Relaxed structures: Sc3S4

One point defect at a time was put into Sc3S4: S vacancy (4-fold site); Sc vacancy (site 2 of 2). The perfect cell has 35 atoms. Its lattice was held, and the atoms relaxed.

Sc3S4 (I4/mmm), relaxed in r2SCAN (VASP):
{"group": "I4/mmm", "cell": {"a": 5.191, "c": 10.276}, "sites": [["S", "4c", 0, 0.5, 0], ["S", "4e", 0, 0, 0.2493], ["Sc", "2a", 0, 0, 0], ["Sc", "4d", 0, 0.5, 0.25]]}

Sc3S4 (I4/mmm), relaxed in PBEsol (VASP):
{"group": "I4/mmm", "cell": {"a": 5.127, "c": 10.134}, "sites": [["S", "4c", 0, 0.5, 0], ["S", "4e", 0, 0, 0.252], ["Sc", "2a", 0, 0, 0], ["Sc", "4d", 0, 0.5, 0.25]]}

A neutral S vacancy (4-fold site) in Sc3S4 (I4/mmm), 35-atom cell, relaxed in r2SCAN (VASP):
{"group": "C2/m", "cell": {"a": 16.414, "b": 10.276, "c": 11.607, "beta": 135.0}, "sites": [["S", "2b", 0, 0.5, 0], ["S", "4h", 0, 0.2498, 0.5], ["S", "4i", 0.09, 0.5, 0.3867], ["S", "4i", 0.0985, 0, 0.3927], ["S", "4i", 0.1982, 0, 0.7954], ["S", "4i", 0.2076, 0.5, 0.8058], ["S", "8j", 0.1004, 0.2476, 0.9028], ["S", "8j", 0.1984, 0.2455, 0.2978], ["Sc", "2c", 0, 0, 0.5], ["Sc", "4g", 0, 0.2692, 0], ["Sc", "4i", 0.1069, 0.5, 0.9077], ["Sc", "4i", 0.2245, 0, 0.3358], ["Sc", "8j", 0.0974, 0.2485, 0.3957], ["Sc", "8j", 0.1995, 0.2505, 0.8005]]}

A neutral S vacancy (4-fold site) in Sc3S4 (I4/mmm), 35-atom cell, relaxed in PBEsol (VASP):
{"group": "C2/m", "cell": {"a": 16.212, "b": 10.134, "c": 11.464, "beta": 135.0}, "sites": [["S", "2b", 0, 0.5, 0], ["S", "4h", 0, 0.2524, 0.5], ["S", "4i", 0.0898, 0.5, 0.3866], ["S", "4i", 0.0989, 0, 0.3937], ["S", "4i", 0.1979, 0, 0.7956], ["S", "4i", 0.2073, 0.5, 0.8058], ["S", "8j", 0.1003, 0.2451, 0.9028], ["S", "8j", 0.1987, 0.2483, 0.2981], ["Sc", "2c", 0, 0, 0.5], ["Sc", "4g", 0, 0.268, 0], ["Sc", "4i", 0.107, 0.5, 0.9075], ["Sc", "4i", 0.2239, 0, 0.3349], ["Sc", "8j", 0.0977, 0.2486, 0.3959], ["Sc", "8j", 0.1995, 0.2503, 0.8002]]}

A neutral Sc vacancy (site 2 of 2) in Sc3S4 (I4/mmm), 35-atom cell, relaxed in r2SCAN (VASP):
{"group": "I-4", "cell": {"a": 11.607, "c": 10.276}, "sites": [["S", "4e", 0, 0, 0.2517], ["S", "4f", 0, 0.5, 0.5089], ["S", "8g", 0.0984, 0.7998, 0.4996], ["S", "8g", 0.1004, 0.7999, 0.0003], ["S", "8g", 0.1013, 0.298, 0.7537], ["S", "8g", 0.1015, 0.2969, 0.2476], ["Sc", "2b", 0, 0, 0.5], ["Sc", "2d", 0, 0.5, 0.75], ["Sc", "8g", 0.0957, 0.3079, 0.0032], ["Sc", "8g", 0.0984, 0.7951, 0.2486], ["Sc", "8g", 0.101, 0.8002, 0.7513]]}

A neutral Sc vacancy (site 2 of 2) in Sc3S4 (I4/mmm), 35-atom cell, relaxed in PBEsol (VASP):
{"group": "I-4", "cell": {"a": 11.464, "c": 10.134}, "sites": [["S", "4e", 0, 0, 0.249], ["S", "4f", 0, 0.5, 0.5069], ["S", "8g", 0.0987, 0.7999, 0.4998], ["S", "8g", 0.1007, 0.2986, 0.2499], ["S", "8g", 0.1008, 0.8002, 0.0001], ["S", "8g", 0.101, 0.2981, 0.7508], ["Sc", "2b", 0, 0, 0.5], ["Sc", "2d", 0, 0.5, 0.75], ["Sc", "8g", 0.096, 0.307, 0.0028], ["Sc", "8g", 0.0985, 0.7955, 0.2489], ["Sc", "8g", 0.1016, 0.8006, 0.7509]]}
